Relaxed structures: Ga2AlTe3

A uniaxial stress strained Ga2AlTe3 along [010]. Positive strain is tensile. Indices refer to the conventional cell of the ordered crystal (C2/m). The atoms and the rest of the lattice relaxed, so that the only stress is the imposed one.

Ga2AlTe3 (C2/m), -2.4% uniaxial strain along [010], relaxed in r2SCAN+D3(BJ):
{"group": "C2/m", "cell": {"a": 18.004, "b": 3.993, "c": 10.632, "beta": 106.55}, "sites": [["Al", "4i", 0.2416, 0.5, 0.2957], ["Ga", "4i", 0.0617, 0, 0.0846], ["Ga", "4i", 0.142, 0.5, 0.4137], ["Te", "4i", 0.0424, 0, 0.3244], ["Te", "4i", 0.1527, 0.5, 0.0503], ["Te", "4i", 0.1591, 0.5, 0.672]]}

Ga2AlTe3 (C2/m), -2.4% uniaxial strain along [010], relaxed in rVV10:
{"group": "C2/m", "cell": {"a": 17.848, "b": 4.084, "c": 10.64, "beta": 104.11}, "sites": [["Al", "4i", 0.2428, 0.5, 0.2913], ["Ga", "4i", 0.0616, 0, 0.0847], ["Ga", "4i", 0.14, 0.5, 0.4143], ["Te", "4i", 0.0386, 0, 0.3294], ["Te", "4i", 0.1559, 0.5, 0.0469], ["Te", "4i", 0.157, 0.5, 0.6775]]}

Ga2AlTe3 (C2/m), -1.2% uniaxial strain along [010], relaxed in r2SCAN+D3(BJ):
{"group": "C2/m", "cell": {"a": 17.891, "b": 4.042, "c": 10.634, "beta": 106.59}, "sites": [["Al", "4i", 0.2423, 0.5, 0.2956], ["Ga", "4i", 0.0621, 0, 0.0846], ["Ga", "4i", 0.1422, 0.5, 0.4137], ["Te", "4i", 0.0429, 0, 0.3245], ["Te", "4i", 0.1528, 0.5, 0.0503], ["Te", "4i", 0.1587, 0.5, 0.6718]]}

Ga2AlTe3 (C2/m), -1.2% uniaxial strain along [010], relaxed in rVV10:
{"group": "C2/m", "cell": {"a": 17.724, "b": 4.134, "c": 10.639, "beta": 104.1}, "sites": [["Al", "4i", 0.2435, 0.5, 0.2911], ["Ga", "4i", 0.062, 0, 0.0848], ["Ga", "4i", 0.1401, 0.5, 0.4143], ["Te", "4i", 0.039, 0, 0.3296], ["Te", "4i", 0.1561, 0.5, 0.0468], ["Te", "4i", 0.1565, 0.5, 0.6773]]}

Ga2AlTe3 (C2/m), +1.2% uniaxial strain along [010], relaxed in r2SCAN+D3(BJ):
{"group": "C2/m", "cell": {"a": 17.652, "b": 4.14, "c": 10.635, "beta": 106.67}, "sites": [["Al", "4i", 0.2439, 0.5, 0.2953], ["Ga", "4i", 0.0629, 0, 0.0849], ["Ga", "4i", 0.1428, 0.5, 0.4139], ["Te", "4i", 0.0441, 0, 0.3249], ["Te", "4i", 0.153, 0.5, 0.0503], ["Te", "4i", 0.1579, 0.5, 0.6714]]}

Ga2AlTe3 (C2/m), +1.2% uniaxial strain along [010], relaxed in rVV10:
{"group": "C2/m", "cell": {"a": 17.465, "b": 4.234, "c": 10.636, "beta": 104.09}, "sites": [["Al", "4i", 0.2451, 0.5, 0.2907], ["Ga", "4i", 0.0629, 0, 0.0851], ["Ga", "4i", 0.1404, 0.5, 0.4145], ["Te", "4i", 0.0398, 0, 0.33], ["Te", "4i", 0.1556, 0.5, 0.6771], ["Te", "4i", 0.1564, 0.5, 0.0467]]}

Ga2AlTe3 (C2/m), +2.4% uniaxial strain along [010], relaxed in r2SCAN+D3(BJ):
{"group": "C2/m", "cell": {"a": 17.525, "b": 4.19, "c": 10.636, "beta": 106.7}, "sites": [["Al", "4i", 0.2447, 0.5, 0.2951], ["Ga", "4i", 0.0634, 0, 0.085], ["Ga", "4i", 0.1431, 0.5, 0.4142], ["Te", "4i", 0.0448, 0, 0.3251], ["Te", "4i", 0.1531, 0.5, 0.0503], ["Te", "4i", 0.1574, 0.5, 0.6712]]}

Ga2AlTe3 (C2/m), +2.4% uniaxial strain along [010], relaxed in rVV10:
{"group": "C2/m", "cell": {"a": 17.332, "b": 4.284, "c": 10.634, "beta": 104.09}, "sites": [["Al", "4i", 0.2459, 0.5, 0.2904], ["Ga", "4i", 0.0633, 0, 0.0852], ["Ga", "4i", 0.1406, 0.5, 0.4147], ["Te", "4i", 0.0403, 0, 0.3302], ["Te", "4i", 0.1551, 0.5, 0.677], ["Te", "4i", 0.1566, 0.5, 0.0466]]}

Ga2AlTe3 (C2/m), +2.4% uniaxial strain along [010], other dimensions held, relaxed in r2SCAN+D3(BJ):
{"group": "C2/m", "cell": {"a": 17.774, "b": 4.19, "c": 10.634, "beta": 106.63}, "sites": [["Al", "4i", 0.2431, 0.5, 0.2943], ["Ga", "4i", 0.0626, 0, 0.0852], ["Ga", "4i", 0.1432, 0.5, 0.4144], ["Te", "4i", 0.0457, 0, 0.3267], ["Te", "4i", 0.1514, 0.5, 0.0502], ["Te", "4i", 0.1601, 0.5, 0.6727]]}

Ga2AlTe3 (C2/m), +2.4% uniaxial strain along [010], other dimensions held, relaxed in rVV10:
{"group": "C2/m", "cell": {"a": 17.596, "b": 4.284, "c": 10.637, "beta": 104.09}, "sites": [["Al", "4i", 0.2445, 0.5, 0.2898], ["Ga", "4i", 0.0627, 0, 0.0853], ["Ga", "4i", 0.1407, 0.5, 0.4145], ["Te", "4i", 0.0412, 0, 0.3314], ["Te", "4i", 0.155, 0.5, 0.0466], ["Te", "4i", 0.1575, 0.5, 0.6779]]}
